Relaxed structures: Fm-3m ThSe(100) on P63mc MoN(10-10)

2 cells of ThSe(100) on 1 of MoN(10-10), with [010] along [0001]; the film is strained by −3.3% and −4.9% in the plane and +1.8% along its normal. The learned potential PET-MAD placed the film on the substrate, for up to three pairs of terminations. DFT then relaxed up to 6 Å on each side of the interface, with the rest of the substrate held and the rest of the film rigid, and the same atoms of each slab alone.

The interface (24 Mo, 24 N, 8 Se and 8 Th atoms), relaxed in r2SCAN+rVV10:
64
Lattice="5.6371 0 0 0 5.7333 0 0 0 40.32" pbc="T T F"
N 4.214 1.425 7.079
N 4.211 4.296 7.079
Mo 5.54 2.867 7.814
Mo 2.943 5.731 7.781
Mo 2.887 2.859 7.865
Mo 5.578 5.729 7.866
N 1.404 1.426 8.295
N 1.407 4.297 8.292
N 4.276 2.859 9.396
N 4.151 5.726 9.382
Mo 0.027 1.347 10.118
Mo 0.027 4.372 10.116
Mo 2.785 1.515 10.176
Mo 2.787 4.21 10.178
N 1.301 2.862 10.988
N 1.45 5.728 10.989
N 4.258 1.433 11.805
N 4.256 4.3 11.805
Mo 2.828 2.867 12.527
Mo 2.793 0 12.661
Mo 5.612 0 12.661
Mo 0.01 2.867 12.795
N 1.456 1.432 13.488
N 1.456 4.301 13.488
N 4.275 0 14.314
N 4.097 2.867 14.316
Mo 0.01 1.549 15.077
Mo 0.01 4.184 15.077
Mo 2.828 1.318 15.21
Mo 2.828 4.416 15.21
N 1.276 0.004 15.973
N 1.483 2.87 15.978
N 4.239 1.455 16.792
N 4.295 4.315 16.796
Mo 2.829 5.704 17.496
Mo 5.629 2.813 17.59
Mo 2.808 2.974 17.672
Mo 0.001 0.104 17.754
N 1.43 1.447 18.466
N 1.438 4.326 18.461
N 4.11 0.001 19.259
N 4.307 2.87 19.267
Mo 2.837 1.623 20.028
Mo 5.605 4.462 19.982
Mo 5.623 1.257 20.094
Mo 2.844 4.102 20.16
N 1.302 2.846 21.079
N 1.453 5.721 21.087
Th 0.144 4.236 22.741
Th 2.603 1.386 22.757
Se 5.453 1.379 24.005
Se 2.928 4.26 24.007
Th 1.374 5.706 26.241
Th 4.187 2.829 26.295
Se 1.368 2.84 27.07
Se 4.192 5.696 27.084
Se 4.191 2.839 29.496
Se 1.372 5.706 29.496
Th 1.373 2.84 30.089
Th 4.191 5.707 30.089
Th 4.184 2.831 32.475
Th 1.365 5.698 32.475
Se 1.364 2.832 33.278
Se 4.182 5.699 33.278

The strained slab of Fm-3m ThSe(100) alone (8 Se and 8 Th atoms), relaxed in r2SCAN+rVV10:
16
Lattice="5.6371 0 0 0 5.7333 0 0 0 24" pbc="T T F"
Se 1.311 0.061 6.957
Se 4.129 2.928 6.957
Th 4.129 0.061 7.759
Th 1.311 2.928 7.759
Th 1.31 0.061 10.223
Th 4.129 2.928 10.223
Se 4.129 0.061 10.812
Se 1.31 2.928 10.812
Se 1.31 0.062 13.289
Se 4.128 2.929 13.289
Th 4.129 0.063 13.881
Th 1.31 2.93 13.881
Th 1.303 0.054 16.267
Th 4.121 2.921 16.267
Se 4.12 0.055 17.07
Se 1.301 2.922 17.07

The interface (24 Mo, 24 N, 8 Se and 8 Th atoms), relaxed in r2SCAN+rVV10:
64
Lattice="5.6371 0 0 0 5.7333 0 0 0 40.32" pbc="T T F"
N 4.26 2.861 7.079
N 4.222 5.728 7.068
Mo 5.546 1.385 7.82
Mo 2.896 1.468 7.832
Mo 2.896 4.26 7.832
Mo 5.545 4.346 7.818
N 1.39 2.864 8.296
N 1.437 5.729 8.301
N 4.235 1.429 9.383
N 4.244 4.292 9.382
Mo 0.046 0.001 10.114
Mo 2.782 2.87 10.08
Mo 2.799 5.723 10.117
Mo 0.021 2.856 10.196
N 1.449 1.425 10.986
N 1.438 4.301 10.986
N 4.111 2.866 11.809
N 4.286 5.732 11.796
Mo 0.01 1.549 12.591
Mo 0.01 4.184 12.591
Mo 2.828 1.318 12.725
Mo 2.828 4.416 12.725
N 1.278 0 13.486
N 1.456 2.867 13.487
N 4.275 1.435 14.314
N 4.275 4.299 14.314
Mo 2.828 0 15.007
Mo 2.793 2.867 15.141
Mo 5.612 2.867 15.141
Mo 0.01 0 15.274
N 1.471 1.434 15.971
N 1.435 4.293 15.967
N 4.257 2.857 16.792
N 4.105 5.716 16.791
Mo 5.627 1.347 17.523
Mo 0.016 4.365 17.6
Mo 2.82 1.486 17.716
Mo 2.827 4.192 17.651
N 1.47 5.724 18.441
N 1.27 2.842 18.464
N 4.34 1.481 19.27
N 4.165 4.33 19.283
Mo 2.841 2.784 19.96
Mo 5.632 5.607 20
Mo 2.829 0.209 20.062
Mo 5.635 3.106 20.184
N 1.408 1.491 21.094
N 1.505 4.364 21.078
Th 0.234 0.1 22.746
Th 2.689 2.979 22.745
Se 3.022 0.105 23.995
Se 5.537 2.969 23.997
Th 1.459 1.532 26.223
Th 4.269 4.392 26.283
Se 4.278 1.528 27.082
Se 1.452 4.398 27.07
Se 1.454 1.527 29.496
Se 4.272 4.393 29.496
Th 4.272 1.527 30.088
Th 1.454 4.394 30.088
Th 1.446 1.519 32.474
Th 4.265 4.385 32.474
Se 4.263 1.519 33.278
Se 1.445 4.386 33.278
